Relaxed structures: Fm-3m ScB12(100) on P63mc AlN(11-20)

1 cell of ScB12(100) on 1 of AlN(11-20), with [01-1] along [0001]; the film is strained by +2.7% and −5.0% in the plane and +1.0% along its normal. The learned potential PET-MAD placed the film on the substrate, for up to three pairs of terminations. DFT then relaxed up to 6 Å on each side of the interface, with the rest of the substrate held and the rest of the film rigid, and the same atoms of each slab alone.

The interface (24 Al, 36 B, 24 N and 3 Sc atoms), relaxed in r2SCAN+rVV10:
87
Lattice="4.9718 0 0 0 5.3721 0 0 0 43.2" pbc="T T F"
N 3.107 0.896 7.342
N 0.623 4.478 7.343
Al 4.869 0.734 7.513
Al 2.385 4.64 7.51
Al 2.488 1.804 8.825
Al 0.001 3.568 8.824
N 0.591 1.79 8.863
N 3.077 3.582 8.861
N 3.063 0.905 10.418
Al 4.963 0.891 10.437
N 0.577 4.468 10.417
Al 2.478 4.482 10.436
N 0.582 1.79 11.97
Al 2.478 1.794 11.972
N 3.068 3.582 11.97
Al 4.963 3.579 11.972
N 3.066 0.895 13.519
Al 4.963 0.895 13.519
N 0.58 4.477 13.519
Al 2.478 4.477 13.519
N 0.58 1.791 15.07
Al 2.478 1.791 15.07
N 3.066 3.581 15.07
Al 4.963 3.581 15.07
N 3.066 0.895 16.62
Al 4.963 0.895 16.62
N 0.58 4.477 16.62
Al 2.478 4.477 16.62
N 0.58 1.791 18.171
Al 2.478 1.791 18.171
N 3.066 3.581 18.171
Al 4.963 3.581 18.171
N 3.06 0.897 19.726
Al 4.958 0.897 19.72
N 0.573 4.477 19.723
Al 2.471 4.477 19.725
N 0.569 1.796 21.265
Al 2.464 1.796 21.276
N 3.053 3.585 21.284
Al 4.951 3.584 21.279
N 3.06 0.895 22.828
Al 4.946 0.901 22.812
N 0.563 4.49 22.821
Al 2.45 4.489 22.828
N 0.562 1.856 24.299
Al 2.46 1.758 24.383
N 3.062 3.575 24.372
Al 0.007 3.657 24.433
B 0.566 1.139 25.655
B 2.689 4.1 25.732
B 2.206 0.491 26.143
B 0.951 4.773 26.071
B 4.76 1.928 26.947
B 3.435 3.258 27.007
B 3.113 1.494 27.218
B 0.151 3.646 27.162
B 4.164 0.764 28.413
B 0.808 2.58 28.39
B 2.441 2.618 28.413
B 4.128 4.366 28.427
Sc 1.661 5.237 28.471
B 0.114 1.578 29.617
B 3.37 1.77 29.72
B 3.186 3.549 29.655
B 4.875 3.351 29.769
B 0.891 0.659 30.814
B 2.579 0.847 30.909
B 2.431 4.438 30.873
B 0.717 4.26 30.963
B 1.652 3.363 32.129
B 4.969 0.013 32.158
B 1.619 1.604 32.177
Sc 4.126 2.522 32.187
B 3.334 5.34 32.162
B 0.788 4.309 33.316
B 2.536 4.287 33.312
B 0.795 0.739 33.515
B 2.506 0.724 33.506
B 0.025 3.415 34.539
B 3.301 3.397 34.529
B 0.1 1.577 34.848
B 3.211 1.578 34.83
Sc 1.656 5.067 35.573
B 4.132 0.421 35.677
B 0.818 2.829 35.906
B 2.532 2.844 35.927
B 4.126 4.074 35.94

The strained slab of Fm-3m ScB12(100) alone (36 B and 3 Sc atoms), relaxed in r2SCAN+rVV10:
39
Lattice="4.9718 0 0 0 5.3721 0 0 0 23.04" pbc="T T F"
B 0.836 4.681 6.427
B 0.445 0.819 6.616
B 2.323 4.149 6.682
B 2.043 0.397 6.802
B 4.611 1.901 7.459
B 3.319 3.168 7.463
B 0.004 3.578 7.508
B 2.965 1.475 7.773
B 4.107 0.72 8.889
B 0.663 2.699 8.861
B 2.305 2.66 8.909
B 4.13 4.307 8.876
Sc 1.568 5.241 9.133
B 0.017 1.588 10.087
B 3.091 3.567 10.124
B 3.267 1.769 10.194
B 4.764 3.343 10.298
B 0.802 0.68 11.311
B 2.49 0.867 11.406
B 2.342 4.458 11.37
B 0.628 4.28 11.46
B 1.563 3.383 12.626
B 4.88 0.033 12.655
B 1.53 1.624 12.674
Sc 4.037 2.542 12.684
B 3.245 5.36 12.659
B 0.7 4.329 13.813
B 2.447 4.308 13.809
B 2.417 0.744 14.003
B 0.707 0.759 14.012
B 3.212 3.417 15.026
B 4.908 3.436 15.036
B 0.011 1.597 15.345
B 3.122 1.598 15.327
Sc 1.567 5.087 16.07
B 4.043 0.442 16.174
B 0.729 2.85 16.404
B 2.443 2.865 16.424
B 4.037 4.094 16.437

The interface (24 Al, 36 B, 24 N and 3 Sc atoms), relaxed in r2SCAN+rVV10:
87
Lattice="4.9718 0 0 0 5.3721 0 0 0 43.2" pbc="T T F"
N 3.107 0.896 7.312
N 0.623 4.478 7.313
Al 4.869 0.734 7.484
Al 2.385 4.64 7.481
N 0.591 1.79 8.833
Al 2.488 1.804 8.796
Al 0.001 3.568 8.795
N 3.077 3.582 8.831
N 3.063 0.905 10.388
Al 4.963 0.891 10.408
N 0.577 4.468 10.388
Al 2.478 4.482 10.406
N 0.582 1.79 11.941
Al 2.478 1.794 11.943
N 3.068 3.582 11.94
Al 4.963 3.579 11.943
N 3.066 0.895 13.489
Al 4.963 0.895 13.489
N 0.58 4.477 13.489
Al 2.478 4.477 13.489
N 0.58 1.791 15.04
Al 2.478 1.791 15.04
N 3.066 3.581 15.04
Al 4.963 3.581 15.04
N 3.066 0.895 16.591
Al 4.963 0.895 16.591
N 0.58 4.477 16.591
Al 2.478 4.477 16.591
N 0.58 1.791 18.142
Al 2.478 1.791 18.142
N 3.066 3.581 18.142
Al 4.963 3.581 18.142
N 3.068 0.886 19.684
Al 4.964 0.9 19.692
N 0.581 4.481 19.693
Al 2.481 4.468 19.708
N 0.582 1.808 21.231
Al 2.475 1.771 21.228
Al 4.968 3.596 21.243
N 3.068 3.562 21.276
N 3.084 0.825 22.744
Al 4.965 0.955 22.812
N 0.594 4.546 22.781
Al 2.477 4.427 22.858
Al 2.446 1.7 24.221
N 0.623 1.939 24.265
Al 4.943 3.655 24.259
N 3.096 3.441 24.369
B 3.071 2.999 25.934
B 3.116 1.013 26.141
B 4.394 5.122 26.092
B 1.011 4.808 26.325
Sc 0.489 1.919 26.456
B 2.001 3.749 27.204
B 3.808 3.841 27.267
B 2.033 0.285 27.384
B 3.75 0.296 27.557
B 1.304 2.948 28.547
B 4.544 2.986 28.577
B 1.323 1.154 28.676
B 4.545 1.177 28.735
Sc 2.935 4.738 29.83
B 0.482 0.235 29.909
B 2.122 2.151 29.887
B 3.742 2.197 29.902
B 0.457 3.852 29.866
B 4.481 1.111 31.092
B 1.222 1.282 31.194
B 4.658 2.886 31.239
B 1.375 3.063 31.156
B 3.684 0.185 32.282
B 2.176 3.989 32.327
B 1.997 0.391 32.414
B 3.879 3.794 32.445
Sc 0.455 2.081 33.474
B 2.95 1.184 33.657
B 2.949 2.966 33.663
B 1.267 4.82 33.663
B 4.591 4.815 33.662
B 3.937 0.464 34.93
B 1.921 3.718 34.871
B 2.289 0.036 35.102
B 3.573 4.143 35.09
B 4.805 1.554 35.911
B 1.065 2.633 35.877
B 4.495 3.15 35.941
B 1.368 1.035 35.954

The strained slab of Fm-3m ScB12(100) alone (36 B and 3 Sc atoms), relaxed in r2SCAN+rVV10:
39
Lattice="4.9718 0 0 0 5.3721 0 0 0 23.04" pbc="T T F"
B 3.158 0.937 6.633
B 4.386 5.056 6.556
B 1.021 4.805 6.834
B 3.011 2.638 6.877
Sc 0.457 1.954 6.964
B 1.994 3.715 7.732
B 3.839 3.781 7.783
B 2.042 0.275 7.863
B 3.74 0.177 8.091
B 1.315 2.929 9.083
B 4.574 2.92 9.102
B 1.308 1.134 9.159
B 4.535 1.095 9.254
B 0.511 0.195 10.422
B 2.13 2.102 10.393
B 3.752 2.141 10.417
B 0.481 3.813 10.393
Sc 2.956 4.701 10.412
B 4.499 1.064 11.609
B 1.239 1.235 11.71
B 1.393 3.016 11.673
B 4.676 2.838 11.756
B 3.702 0.137 12.799
B 2.194 3.942 12.844
B 2.015 0.343 12.931
B 3.897 3.747 12.961
Sc 0.472 2.034 13.991
B 2.968 1.136 14.174
B 2.967 2.918 14.18
B 1.285 4.773 14.18
B 4.609 4.768 14.179
B 3.955 0.416 15.446
B 1.938 3.671 15.388
B 3.591 4.096 15.607
B 2.307 5.361 15.619
B 4.822 1.506 16.427
B 1.083 2.586 16.393
B 1.386 0.988 16.471
B 4.512 3.103 16.458
